Relaxed structures: Pnma Co2Si(101) on Cmcm ScGe(010)

3 cells of Co2Si(101) on 6 of ScGe(010), with [1-1-1] along [201]; the film is strained by +1.4% and −4.1% in the plane and +1.3% along its normal. The learned potential PET-MAD placed the film on the substrate, for up to three pairs of terminations. DFT then relaxed up to 6 Å on each side of the interface, with the rest of the substrate held and the rest of the film rigid, and the same atoms of each slab alone.

The interface (72 Co, 36 Ge, 36 Sc and 36 Si atoms), relaxed in r2SCAN+rVV10:
180
Lattice="3.7582 8.0175 0 -7.5165 8.0175 0 0 0 38.4" pbc="T T F"
Sc -0.949 4.014 6.667
Sc -4.707 8.022 6.667
Sc -0.949 8.022 6.667
Sc 2.809 8.022 6.667
Sc -4.707 12.031 6.667
Sc -0.949 12.031 6.667
Ge 0.929 2.009 6.901
Ge -2.829 6.017 6.901
Ge 0.93 6.017 6.901
Ge -2.829 10.026 6.901
Ge 0.929 10.026 6.901
Ge -2.829 14.035 6.901
Ge -0.948 2.005 8.8
Ge -4.706 6.013 8.8
Ge -0.948 6.013 8.8
Ge 2.811 6.013 8.8
Ge -4.706 10.022 8.8
Ge -0.948 10.022 8.8
Sc -2.826 4.009 9.273
Sc 0.932 4.009 9.273
Sc -6.585 8.018 9.273
Sc -2.826 8.018 9.273
Sc 0.932 8.018 9.273
Sc -2.826 12.026 9.273
Sc -0.94 2.004 11.543
Sc -4.698 6.013 11.543
Sc -0.94 6.013 11.543
Sc 2.819 6.013 11.543
Sc -4.698 10.022 11.543
Sc -0.94 10.022 11.543
Ge -2.819 4.009 12.015
Ge 0.94 4.009 12.015
Ge -6.577 8.017 12.015
Ge -2.819 8.017 12.015
Ge 0.94 8.017 12.015
Ge -2.819 12.026 12.015
Ge -0.94 4.009 13.82
Ge -4.698 8.017 13.82
Ge -0.94 8.017 13.82
Ge 2.819 8.017 13.82
Ge -4.698 12.026 13.82
Ge -0.94 12.026 13.82
Sc 0.94 2.004 14.292
Sc -2.819 6.013 14.292
Sc 0.94 6.013 14.292
Sc -2.819 10.022 14.292
Sc 0.94 10.022 14.292
Sc -2.819 14.03 14.292
Sc -0.941 4.032 16.51
Sc -4.72 7.971 16.583
Sc -0.946 7.999 16.584
Sc 2.809 7.973 16.577
Sc -4.693 12.041 16.573
Sc -0.98 12.046 16.595
Ge 0.882 1.985 17
Ge -2.845 5.989 16.993
Ge -2.808 10.006 16.999
Ge 0.976 6.017 17.095
Ge 0.955 10.012 17.087
Ge -2.868 14.008 17.084
Ge -0.99 6.014 18.722
Ge -4.751 10.09 18.736
Ge -0.934 1.911 18.934
Ge -0.898 10.056 18.903
Ge -4.699 5.938 18.998
Sc -2.693 4.04 19.24
Sc 0.871 4.025 19.164
Sc -6.456 8 19.239
Sc -2.889 8.06 19.269
Sc -2.811 11.909 19.337
Sc 0.743 8.01 19.413
Ge -4.664 14.013 19.829
Co 2.846 8.322 20.865
Co 0.037 10.862 20.974
Co -2.408 13.771 20.957
Co -0.954 5.228 21.118
Co -1.131 2.695 21.193
Si -3.959 9.949 21.226
Co -3.659 5.434 21.263
Co -6.109 10.526 21.319
Si -1.285 7.358 21.467
Si 1.183 4.702 21.619
Co -3.554 7.803 21.641
Co -6.005 8.098 21.587
Co -1.749 9.53 21.565
Co 0.96 6.905 21.724
Co -4.14 12.166 21.699
Si -1.605 11.957 22.031
Si 1.016 9.239 22.06
Si -4.024 14.675 22.235
Si -2.389 4.02 22.588
Si 0.081 1.378 22.792
Si -4.95 6.601 22.88
Co 0.035 3.728 23.182
Co -2.333 6.343 23.177
Co -4.864 9.154 23.262
Co -0.365 10.56 23.441
Co 2.173 7.929 23.523
Co -0.43 8.125 23.489
Co -2.956 10.783 23.471
Co -2.85 13.22 23.497
Co 2.066 5.455 23.575
Si -2.636 8.588 23.644
Si -0.147 5.929 23.668
Si -5.193 11.291 23.663
Co -1.68 2.29 23.997
Co -4.09 4.899 23.998
Co -6.631 7.648 24.081
Co -1.659 4.64 24.828
Co 0.857 2.014 24.881
Co -4.129 7.346 24.869
Si -1.848 11.712 25.233
Si 0.661 9.059 25.272
Si -4.326 14.41 25.302
Co 0.83 4.397 25.426
Co 0.961 6.873 25.424
Co -1.657 7.059 25.413
Co -1.553 9.53 25.402
Co -4.151 9.754 25.441
Co -4.056 12.213 25.424
Co 2.862 8.563 25.744
Co 0.347 11.22 25.726
Co -2.13 13.886 25.735
Si -0.868 2.941 26.063
Si -3.352 5.604 26.057
Si -5.838 8.304 26.092
Si -0.419 5.725 26.84
Si -2.924 8.398 26.84
Si -5.43 11.07 26.84
Co 2.148 5.465 27.18
Co -0.357 8.138 27.18
Co -2.863 10.81 27.18
Co 0.387 1.591 27.47
Co -2.119 4.264 27.47
Co -4.624 6.936 27.47
Co 1.552 9.822 27.532
Co -0.953 12.495 27.532
Co -3.459 15.167 27.532
Si 1.851 7.637 27.651
Si -0.654 10.31 27.651
Si -3.16 12.982 27.651
Co 0.356 3.983 27.981
Co -2.15 6.656 27.981
Co -4.655 9.328 27.981
Co 0.4 6.404 28.858
Co -2.106 9.076 28.858
Co -4.611 11.749 28.858
Si -1.085 2.757 29.278
Si -3.59 5.43 29.278
Si -6.096 8.102 29.278
Co 2.96 8.586 29.4
Co 0.455 11.258 29.4
Co -2.051 13.93 29.4
Co 0.361 8.782 29.457
Co -2.144 11.455 29.457
Co -4.65 14.127 29.457
Co -1.381 4.938 29.685
Co -3.886 7.611 29.685
Co -6.392 10.283 29.685
Si 1.14 4.623 29.984
Si -1.365 7.295 29.984
Si -3.871 9.968 29.984
Si 1.746 7.563 31.025
Si -0.76 10.236 31.025
Si -3.265 12.908 31.025
Co 1.632 9.865 31.197
Co -0.873 12.537 31.197
Co -3.379 15.21 31.197
Co -0.21 3.543 31.439
Co -0.059 5.994 31.367
Co -2.715 6.215 31.439
Co -2.564 8.666 31.367
Co -5.221 8.888 31.439
Co -5.07 11.339 31.367
Si 0.096 1.364 31.595
Si -2.41 4.037 31.595
Si -4.915 6.709 31.595
Co 2.192 5.532 31.772
Co -0.314 8.205 31.772
Co -2.819 10.877 31.772

The strained slab of Pnma Co2Si(101) alone (72 Co and 36 Si atoms), relaxed in r2SCAN+rVV10:
108
Lattice="3.7582 8.0175 0 -7.5165 8.0175 0 0 0 24" pbc="T T F"
Co 2.846 8.479 6.663
Co 0.341 11.151 6.663
Co -2.165 13.824 6.663
Si 1.171 4.62 6.752
Si -1.335 7.292 6.752
Si -3.84 9.965 6.752
Co -1.044 5.108 7.022
Co -3.55 7.78 7.022
Co -6.056 10.453 7.022
Co -1.204 2.64 7.086
Co -3.71 5.312 7.086
Co -6.216 7.985 7.086
Co 0.858 6.78 7.256
Si 0.714 9.06 7.313
Co -1.647 9.452 7.256
Si -1.792 11.731 7.311
Co -4.153 12.125 7.256
Si -4.297 14.404 7.312
Si 0.118 1.353 8.469
Si -2.388 4.026 8.469
Si -4.893 6.698 8.469
Co 0.128 3.721 8.736
Co -2.377 6.393 8.736
Co -4.883 9.066 8.736
Co 2.067 5.424 9.044
Co 2.142 7.885 8.979
Co -0.439 8.096 9.045
Co -0.364 10.557 8.979
Co -2.944 10.769 9.044
Co -2.869 13.23 8.979
Si -0.161 5.904 9.176
Si -2.666 8.576 9.176
Si -5.172 11.249 9.176
Co -1.632 2.26 9.605
Co -4.137 4.933 9.606
Co -6.642 7.606 9.606
Co 0.898 2.006 10.465
Co -1.608 4.678 10.465
Co -4.113 7.351 10.465
Si 0.66 9.033 10.777
Si -1.845 11.706 10.777
Si -4.351 14.378 10.777
Co 0.958 6.851 10.936
Co -1.547 9.524 10.936
Co -4.053 12.196 10.936
Co 0.865 4.395 10.964
Co -1.641 7.068 10.964
Co -4.146 9.74 10.964
Co 2.865 8.53 11.279
Co 0.36 11.202 11.279
Co -2.146 13.874 11.279
Si -0.84 2.927 11.623
Si -3.346 5.599 11.623
Si -5.851 8.272 11.623
Si -0.408 5.715 12.381
Si -2.913 8.388 12.381
Si -5.419 11.06 12.381
Co 2.159 5.455 12.721
Co -0.346 8.128 12.721
Co -2.852 10.8 12.721
Co 0.397 1.581 13.011
Co -2.108 4.254 13.011
Co -4.614 6.926 13.011
Co 1.563 9.812 13.072
Co -0.943 12.485 13.072
Co -3.448 15.157 13.072
Si 1.862 7.627 13.192
Si -0.643 10.3 13.192
Si -3.149 12.972 13.192
Co 0.367 3.973 13.522
Co -2.139 6.646 13.522
Co -4.644 9.318 13.522
Co 0.411 6.394 14.399
Co -2.095 9.067 14.399
Co -4.6 11.739 14.399
Si -1.074 2.747 14.819
Si -3.579 5.42 14.819
Si -6.085 8.092 14.819
Co 2.971 8.576 14.941
Co 0.466 11.248 14.941
Co -2.04 13.921 14.941
Co 0.372 8.773 14.998
Co -2.134 11.445 14.998
Co -4.639 14.118 14.998
Co -1.37 4.928 15.226
Co -3.875 7.601 15.226
Co -6.381 10.273 15.226
Si 1.151 4.613 15.524
Si -1.355 7.286 15.524
Si -3.86 9.958 15.524
Si 1.757 7.554 16.566
Si -0.749 10.226 16.566
Si -3.254 12.899 16.566
Co 1.643 9.855 16.737
Co -0.862 12.527 16.737
Co -3.368 15.2 16.737
Co -0.048 5.984 16.907
Co -2.553 8.657 16.907
Co -5.059 11.329 16.907
Co -0.199 3.533 16.98
Co -2.704 6.206 16.98
Co -5.21 8.878 16.98
Si 0.106 1.354 17.136
Si -2.399 4.027 17.136
Si -4.904 6.699 17.136
Co 2.203 5.523 17.313
Co -0.303 8.195 17.313
Co -2.808 10.867 17.313

The interface (72 Co, 36 Ge, 36 Sc and 36 Si atoms), relaxed in r2SCAN+rVV10:
180
Lattice="3.7582 8.0175 0 -7.5165 8.0175 0 0 0 38.4" pbc="T T F"
Sc -0.949 4.014 6.528
Sc -4.707 8.022 6.528
Sc -0.949 8.022 6.528
Sc 2.809 8.022 6.528
Sc -4.707 12.031 6.528
Sc -0.949 12.031 6.528
Ge 0.929 2.009 6.762
Ge -2.829 6.017 6.762
Ge 0.93 6.017 6.762
Ge -2.829 10.026 6.762
Ge 0.929 10.026 6.762
Ge -2.829 14.035 6.762
Ge -0.948 2.005 8.66
Ge -4.706 6.013 8.66
Ge -0.948 6.013 8.66
Ge 2.811 6.013 8.66
Ge -4.706 10.022 8.66
Ge -0.948 10.022 8.66
Sc -2.826 4.009 9.133
Sc 0.932 4.009 9.133
Sc -6.585 8.018 9.133
Sc -2.826 8.018 9.133
Sc 0.932 8.018 9.133
Sc -2.826 12.026 9.133
Sc -0.94 2.004 11.404
Sc -4.698 6.013 11.404
Sc -0.94 6.013 11.404
Sc 2.819 6.013 11.404
Sc -4.698 10.022 11.404
Sc -0.94 10.022 11.404
Ge -2.819 4.009 11.876
Ge 0.94 4.009 11.876
Ge -6.577 8.017 11.876
Ge -2.819 8.017 11.876
Ge 0.94 8.017 11.876
Ge -2.819 12.026 11.876
Ge -0.94 4.009 13.68
Ge -4.698 8.017 13.68
Ge -0.94 8.017 13.68
Ge 2.819 8.017 13.68
Ge -4.698 12.026 13.68
Ge -0.94 12.026 13.68
Sc 0.94 2.004 14.152
Sc -2.819 6.013 14.152
Sc 0.94 6.013 14.152
Sc -2.819 10.022 14.152
Sc 0.94 10.022 14.152
Sc -2.819 14.03 14.152
Sc -0.964 4.058 16.44
Sc -4.682 8.007 16.444
Sc -0.946 7.955 16.428
Sc 2.885 8.026 16.41
Sc -4.613 12.12 16.399
Sc -0.927 12.055 16.455
Ge 0.988 6.046 16.833
Ge 0.928 9.998 16.842
Ge -2.809 10.031 16.889
Ge -6.533 10.076 16.882
Ge -2.877 5.988 16.955
Ge -2.693 14.082 17.059
Ge 2.865 6.139 18.632
Ge -4.675 9.952 18.636
Ge -0.918 10.06 18.613
Ge -0.931 2.074 18.651
Ge -0.889 5.936 18.732
Sc 1.149 4.116 18.988
Sc -2.69 7.984 19.086
Sc 0.942 8.072 19.131
Sc -2.897 11.966 19.209
Sc -2.813 3.876 19.262
Sc -6.783 8.195 19.433
Ge -4.822 5.888 19.877
Co 2.261 6.807 20.945
Si 0.07 2.817 20.987
Co 0.145 5.279 20.993
Si -2.259 5.765 20.985
Co -0.501 9.667 20.962
Co -4.802 10.617 20.962
Si -4.657 8.252 21.079
Co 2.156 9.398 21.241
Co -2.368 7.973 21.431
Co -0.276 12.284 21.465
Co -2.586 14.767 21.477
Si -2.597 10.201 21.586
Co -2.796 12.386 21.61
Si -5.042 12.769 21.623
Si 0.065 7.561 21.664
Co -1.52 3.916 22.081
Co -6.462 9.196 22.087
Co -3.955 6.542 22.324
Si 3.184 7.875 22.79
Si 0.688 10.535 22.797
Co 1.01 3.588 22.873
Co -1.415 6.286 22.973
Co -3.957 8.985 23.036
Co 1.093 6.039 23.223
Si -1.701 13.31 23.347
Co -1.359 8.734 23.36
Co -1.416 11.127 23.367
Co -4.023 11.348 23.381
Co -3.911 13.811 23.396
Co 1.135 8.494 23.457
Co -0.766 2.065 23.673
Co -3.199 4.694 23.748
Co -5.818 7.502 23.753
Si -0.646 4.529 24.085
Si -5.737 9.896 24.112
Si -3.057 7.286 24.202
Si -0.216 7.311 24.803
Si -2.728 9.999 24.831
Si -5.283 12.674 24.793
Co 2.311 7.048 25.11
Co -0.18 9.772 25.137
Co -2.718 12.388 25.175
Co 0.544 3.197 25.478
Co -2.015 3.391 25.52
Co -1.908 5.842 25.499
Co -4.547 6.075 25.474
Co -4.449 8.543 25.504
Co -7.06 8.751 25.532
Si 2.01 9.222 25.638
Si -3.019 14.572 25.649
Si -0.496 11.905 25.658
Co 0.56 5.593 26.022
Co -1.926 8.265 26.027
Co -4.487 10.933 26.005
Co 0.531 7.985 26.883
Co -1.975 10.657 26.883
Co -4.48 13.33 26.883
Si -0.934 4.346 27.256
Si -3.439 7.018 27.256
Si -5.945 9.69 27.256
Co -0.638 2.163 27.402
Co -3.143 4.836 27.402
Co -5.649 7.508 27.402
Co 3.019 7.717 27.42
Co 0.514 10.39 27.42
Co -1.992 13.062 27.42
Co 1.276 3.842 27.724
Co -1.23 6.515 27.724
Co -3.735 9.188 27.724
Si 1.334 6.259 28.055
Si -1.171 8.932 28.055
Si -3.677 11.604 28.055
Si 1.735 9.035 28.797
Si -0.77 11.708 28.797
Si -3.276 14.38 28.797
Co -1.955 3.43 29.178
Co -4.46 6.102 29.178
Co -6.966 8.775 29.178
Co -0.016 5.125 29.487
Co 0.034 7.564 29.481
Co -2.522 7.797 29.487
Co -2.472 10.236 29.481
Co -5.027 10.47 29.487
Co -4.977 12.909 29.481
Si 0.249 2.926 29.624
Si -2.257 5.598 29.624
Si -4.762 8.271 29.624
Co 2.481 7.27 29.955
Co -0.025 9.942 29.955
Co -2.53 12.615 29.955
Co -1.22 1.68 30.828
Co -3.725 4.353 30.828
Co -6.231 7.025 30.828
Co 1.368 3.848 31.315
Co -1.219 4.105 31.318
Co -1.137 6.521 31.315
Co -3.724 6.777 31.318
Co -3.643 9.193 31.315
Co -6.23 9.45 31.318
Si 1.052 6.025 31.366
Si -1.454 8.698 31.366
Si -3.959 11.37 31.366
Co 0.815 8.265 31.634
Co -1.691 10.938 31.634
Co -4.196 13.61 31.634
Si 3.338 7.963 31.934
Si 0.833 10.635 31.934
Si -1.673 13.308 31.934

The strained slab of Pnma Co2Si(101) alone (72 Co and 36 Si atoms), relaxed in r2SCAN+rVV10:
108
Lattice="3.7582 8.0175 0 -7.5165 8.0175 0 0 0 24" pbc="T T F"
Si 0.293 2.97 6.494
Si -2.213 5.643 6.494
Si -4.718 8.315 6.494
Co 0.323 5.36 6.803
Co -2.183 8.033 6.803
Co -4.687 10.705 6.803
Si 0.094 7.603 6.997
Si -2.41 10.276 6.998
Si -4.917 12.948 6.997
Co 2.293 7.117 7.11
Co 2.333 9.492 7.105
Co -0.211 9.79 7.11
Co -0.174 12.165 7.105
Co -2.717 12.462 7.11
Co -2.678 14.838 7.105
Co -1.394 3.924 7.604
Co -3.899 6.597 7.604
Co -6.404 9.269 7.604
Co 1.146 3.674 8.487
Co -1.36 6.347 8.487
Co -3.866 9.019 8.487
Si 3.392 8.014 8.797
Si 0.886 10.687 8.798
Si -1.62 13.359 8.798
Co 1.092 6.044 8.945
Co -1.413 8.717 8.945
Co -3.918 11.389 8.945
Co 1.152 8.49 8.966
Co -1.353 11.163 8.967
Co -3.859 13.835 8.966
Co -0.662 2.172 9.264
Co -3.168 4.844 9.264
Co -5.673 7.517 9.265
Si -0.618 4.577 9.634
Si -3.123 7.25 9.634
Si -5.628 9.922 9.634
Si -0.201 7.346 10.37
Si -2.706 10.019 10.37
Si -5.212 12.691 10.37
Co 2.345 7.085 10.711
Co -0.16 9.758 10.712
Co -2.666 12.43 10.712
Co 0.614 3.221 11.036
Co -1.999 3.429 11.041
Co -1.891 5.893 11.036
Co -4.504 6.102 11.041
Co -4.397 8.566 11.036
Co -7.01 8.774 11.041
Si 2.049 9.259 11.195
Si -0.457 11.932 11.195
Si -2.962 14.604 11.195
Co 0.588 5.613 11.567
Co -1.918 8.285 11.567
Co -4.423 10.958 11.567
Co 0.577 8.014 12.43
Co -1.928 10.686 12.43
Co -4.434 13.359 12.43
Si -0.887 4.375 12.803
Si -3.392 7.047 12.803
Si -5.898 9.719 12.803
Co -0.591 2.192 12.948
Co -3.096 4.865 12.948
Co -5.602 7.537 12.948
Co 3.066 7.746 12.966
Co 0.56 10.419 12.966
Co -1.945 13.091 12.966
Co 1.323 3.872 13.27
Co -1.183 6.544 13.27
Co -3.688 9.217 13.27
Si 1.381 6.288 13.601
Si -1.125 8.961 13.601
Si -3.63 11.633 13.601
Si 1.782 9.064 14.344
Si -0.723 11.737 14.344
Si -3.229 14.409 14.344
Co -1.908 3.459 14.725
Co -4.413 6.132 14.725
Co -6.919 8.804 14.725
Co 0.03 5.154 15.033
Co 0.081 7.593 15.028
Co -2.475 7.826 15.033
Co -2.425 10.265 15.028
Co -4.981 10.499 15.033
Co -4.93 12.938 15.028
Si 0.295 2.955 15.171
Si -2.21 5.627 15.171
Si -4.715 8.3 15.171
Co 2.528 7.299 15.502
Co 0.022 9.971 15.502
Co -2.483 12.644 15.502
Co -1.173 1.709 16.375
Co -3.679 4.382 16.375
Co -6.184 7.054 16.375
Co 1.415 3.877 16.861
Co -1.172 4.134 16.864
Si 1.099 6.055 16.912
Co -1.091 6.55 16.861
Co -3.678 6.806 16.864
Si -1.407 8.727 16.912
Co -3.596 9.222 16.861
Co -6.183 9.479 16.864
Si -3.912 11.4 16.912
Co 0.861 8.294 17.18
Co -1.644 10.967 17.18
Co -4.15 13.639 17.18
Si 3.385 7.992 17.481
Si 0.88 10.664 17.481
Si -1.626 13.337 17.481

The interface (72 Co, 36 Ge, 36 Sc and 36 Si atoms), relaxed in r2SCAN+rVV10:
180
Lattice="3.7582 8.0175 0 -7.5165 8.0175 0 0 0 40.32" pbc="T T F"
Sc -0.949 4.014 7.309
Sc -4.707 8.022 7.309
Sc -0.949 8.022 7.309
Sc 2.809 8.022 7.309
Sc -4.707 12.031 7.309
Sc -0.949 12.031 7.309
Ge 0.929 2.009 7.543
Ge -2.829 6.017 7.543
Ge 0.93 6.017 7.543
Ge -2.829 10.026 7.543
Ge 0.929 10.026 7.543
Ge -2.829 14.035 7.543
Ge -0.948 2.005 9.442
Ge -4.706 6.013 9.442
Ge -0.948 6.013 9.442
Ge 2.811 6.013 9.442
Ge -4.706 10.022 9.442
Ge -0.948 10.022 9.442
Sc -2.826 4.009 9.915
Sc 0.932 4.009 9.915
Sc -6.585 8.018 9.915
Sc -2.826 8.018 9.915
Sc 0.932 8.018 9.915
Sc -2.826 12.026 9.915
Sc -0.94 2.004 12.185
Sc -4.698 6.013 12.185
Sc -0.94 6.013 12.185
Sc 2.819 6.013 12.185
Sc -4.698 10.022 12.185
Sc -0.94 10.022 12.185
Ge -2.819 4.009 12.657
Ge 0.94 4.009 12.657
Ge -6.577 8.017 12.657
Ge -2.819 8.017 12.657
Ge 0.94 8.017 12.657
Ge -2.819 12.026 12.657
Ge -0.94 4.009 14.462
Ge -4.698 8.017 14.462
Ge -0.94 8.017 14.462
Ge 2.819 8.017 14.462
Ge -4.698 12.026 14.462
Ge -0.94 12.026 14.462
Sc 0.94 2.004 14.934
Sc -2.819 6.013 14.934
Sc 0.94 6.013 14.934
Sc -2.819 10.022 14.934
Sc 0.94 10.022 14.934
Sc -2.819 14.03 14.934
Sc -0.921 3.971 17.211
Sc -4.738 8.052 17.187
Sc -0.884 8.085 17.174
Sc -4.709 11.966 17.238
Sc -0.908 12.008 17.178
Sc 2.825 8.07 17.297
Ge -2.786 6.03 17.563
Ge 0.961 6.02 17.64
Ge -2.812 10.035 17.695
Ge -2.833 14.034 17.653
Ge 0.881 1.979 17.789
Ge 0.989 10.087 17.774
Ge -0.94 5.928 19.308
Ge -4.596 5.979 19.317
Ge 2.801 6.024 19.48
Ge -0.968 10.082 19.537
Ge -4.713 9.912 19.567
Sc -2.796 7.924 19.714
Sc -2.784 12.111 19.845
Sc 0.991 3.992 19.902
Sc 0.844 8.015 19.913
Sc -2.887 4.078 20.091
Ge -0.837 1.868 20.232
Sc -6.427 7.735 20.172
Co -1.271 6.413 21.59
Co -3.999 6.464 21.646
Co -3.755 9.083 21.716
Co -1.236 3.73 21.836
Co -6.473 9.472 21.826
Si 0.927 5.975 21.867
Si -1.465 8.63 21.889
Si -4.185 11.239 21.921
Co -4.277 13.548 21.891
Co -1.823 10.865 21.968
Co 1.234 3.855 22.264
Co 0.68 8.113 22.318
Si -1.918 13.217 22.393
Si 3.164 7.909 22.483
Si 0.718 10.474 22.463
Si -2.622 5.243 23.05
Si -5.181 7.923 23.066
Si -0.222 2.529 23.378
Co -2.664 7.617 23.511
Co -0.234 5.062 23.651
Co -5.111 10.296 23.696
Co -0.607 11.848 23.83
Co 1.828 6.661 23.937
Co -0.722 9.393 23.929
Co -3.201 12.034 23.89
Co -3.121 14.494 23.888
Co 1.896 9.128 23.991
Si -2.917 9.827 24
Si -0.45 7.192 24.15
Si -5.392 12.526 24.197
Co -4.411 6.188 24.348
Co -1.951 3.539 24.422
Co -6.86 8.823 24.422
Co 0.608 3.262 25.326
Co -1.959 5.915 25.251
Co -4.395 8.57 25.253
Si -2.09 12.98 25.645
Si 2.918 7.636 25.688
Si 0.387 10.314 25.685
Co 0.564 5.657 25.844
Co -1.935 8.31 25.808
Co -1.838 10.783 25.798
Co 0.691 8.121 25.86
Co -4.425 10.986 25.855
Co -4.292 13.467 25.861
Co -3.68 4.457 26.134
Co -6.156 7.128 26.136
Co -1.154 1.798 26.162
Si -1.13 4.209 26.481
Si -3.638 6.853 26.463
Si -6.107 9.529 26.484
Si 1.817 4.3 27.249
Si -0.689 6.972 27.249
Si -3.194 9.645 27.249
Co 1.87 6.705 27.581
Co -0.636 9.378 27.581
Co -3.141 12.05 27.581
Co 0.028 0.383 27.92
Co 0.123 2.845 27.893
Co -2.477 3.056 27.92
Co -2.382 5.518 27.893
Co -4.982 5.728 27.92
Co -4.888 8.19 27.893
Si 1.571 8.881 28.058
Si -0.935 11.553 28.058
Si -3.44 14.225 28.058
Co 0.1 5.24 28.436
Co -2.406 7.912 28.436
Co -4.911 10.585 28.436
Co 0.094 7.632 29.273
Co -2.412 10.305 29.273
Co -4.917 12.977 29.273
Si -1.362 4.003 29.689
Si -3.867 6.676 29.689
Si -6.373 9.348 29.689
Co -1.059 1.822 29.814
Co -3.565 4.494 29.814
Co -6.07 7.167 29.814
Co 2.601 7.375 29.792
Co 0.096 10.048 29.792
Co -2.41 12.72 29.792
Co 0.838 3.504 30.146
Co -1.668 6.176 30.146
Co -4.173 8.849 30.146
Si 0.892 5.903 30.486
Si -1.613 8.575 30.486
Si -4.119 11.248 30.486
Si 1.261 8.638 31.115
Si -1.245 11.31 31.115
Si -3.75 13.983 31.115
Co 0.081 0.38 31.616
Co -2.424 3.052 31.616
Co -4.93 5.724 31.616
Co -0.499 4.758 31.848
Co -3.004 7.43 31.848
Co -5.51 10.103 31.848
Co 2.121 4.542 31.874
Co -0.385 7.214 31.874
Co -2.89 9.887 31.874
Si -0.197 2.571 32.088
Si -2.702 5.243 32.088
Si -5.208 7.916 32.088
Co 2.058 6.902 32.279
Co -0.447 9.575 32.279
Co -2.953 12.247 32.279
Co 2.012 9.239 33.054
Co -0.493 11.912 33.054
Co -2.999 14.584 33.054

The strained slab of Pnma Co2Si(101) alone (72 Co and 36 Si atoms), relaxed in r2SCAN+rVV10:
108
Lattice="3.7582 8.0175 0 -7.5165 8.0175 0 0 0 25.6" pbc="T T F"
Si 0.957 5.944 7.103
Si -1.548 8.616 7.103
Si -4.054 11.289 7.103
Co 1.273 3.755 7.287
Co -1.365 3.936 7.286
Co -1.233 6.427 7.286
Co -3.87 6.609 7.286
Co -3.739 9.1 7.287
Co -6.375 9.282 7.286
Co 0.678 8.161 7.531
Co -1.827 10.834 7.531
Co -4.333 13.507 7.531
Si 3.179 7.891 7.839
Si 0.672 10.563 7.839
Si -1.833 13.236 7.839
Si -0.149 2.586 8.61
Si -2.655 5.258 8.609
Si -5.161 7.931 8.609
Co -0.105 5.003 8.995
Co -2.611 7.675 8.995
Co -5.116 10.348 8.995
Co 1.82 6.72 9.298
Co 1.908 9.177 9.304
Co -0.685 9.392 9.298
Co -0.597 11.85 9.304
Co -3.191 12.065 9.298
Co -3.103 14.522 9.304
Si 2.107 4.521 9.41
Si -0.398 7.194 9.41
Si -2.903 9.866 9.41
Co -1.883 3.534 9.822
Co -4.388 6.207 9.822
Co -6.894 8.879 9.822
Co 0.634 3.275 10.671
Co -1.872 5.947 10.671
Co -4.377 8.619 10.671
Si 2.922 7.649 11.047
Si 0.417 10.322 11.047
Si -2.089 12.994 11.047
Co 0.609 5.668 11.208
Co 0.7 8.127 11.199
Co -1.896 8.341 11.208
Co -1.805 10.8 11.199
Co -4.402 11.013 11.208
Co -4.311 13.472 11.199
Co -1.134 1.804 11.538
Co -3.639 4.476 11.538
Co -6.145 7.149 11.538
Si -1.084 4.215 11.865
Si -3.59 6.887 11.865
Si -6.095 9.56 11.865
Si 1.844 4.319 12.628
Si -0.662 6.992 12.628
Si -3.167 9.664 12.628
Co 1.896 6.725 12.96
Co -0.609 9.397 12.96
Co -3.115 12.07 12.96
Co 0.055 0.403 13.299
Co 0.15 2.865 13.272
Co -2.45 3.075 13.299
Co -2.356 5.537 13.272
Co -4.956 5.747 13.299
Co -4.861 8.21 13.272
Si 1.597 8.9 13.437
Si -0.908 11.573 13.437
Si -3.414 14.245 13.437
Co 0.127 5.259 13.815
Co -2.379 7.932 13.815
Co -4.884 10.604 13.815
Co 0.12 7.652 14.652
Co -2.385 10.324 14.652
Co -4.891 12.997 14.652
Si -1.335 4.023 15.068
Si -3.841 6.695 15.068
Si -6.346 9.368 15.068
Co -1.033 1.841 15.193
Co -3.538 4.514 15.193
Co -6.044 7.186 15.193
Co 2.628 7.395 15.171
Co 0.122 10.067 15.171
Co -2.383 12.739 15.171
Co 0.865 3.523 15.525
Co -1.641 6.196 15.525
Co -4.146 8.868 15.525
Si 0.919 5.922 15.865
Si -1.587 8.595 15.865
Si -4.092 11.267 15.865
Si 1.287 8.657 16.494
Si -1.218 11.33 16.494
Si -3.724 14.002 16.494
Co 0.108 0.399 16.995
Co -2.398 3.072 16.995
Co -4.903 5.744 16.995
Co -0.472 4.777 17.227
Co -2.978 7.45 17.227
Co -5.483 10.122 17.227
Co -0.358 7.234 17.253
Co -2.863 9.906 17.253
Co -5.369 12.579 17.253
Si -0.17 2.59 17.467
Si -2.675 5.263 17.467
Si -5.181 7.935 17.467
Co 2.085 6.922 17.658
Co -0.421 9.594 17.658
Co -2.926 12.266 17.658
Co 2.039 9.259 18.433
Co -0.467 11.931 18.433
Co -2.972 14.604 18.433
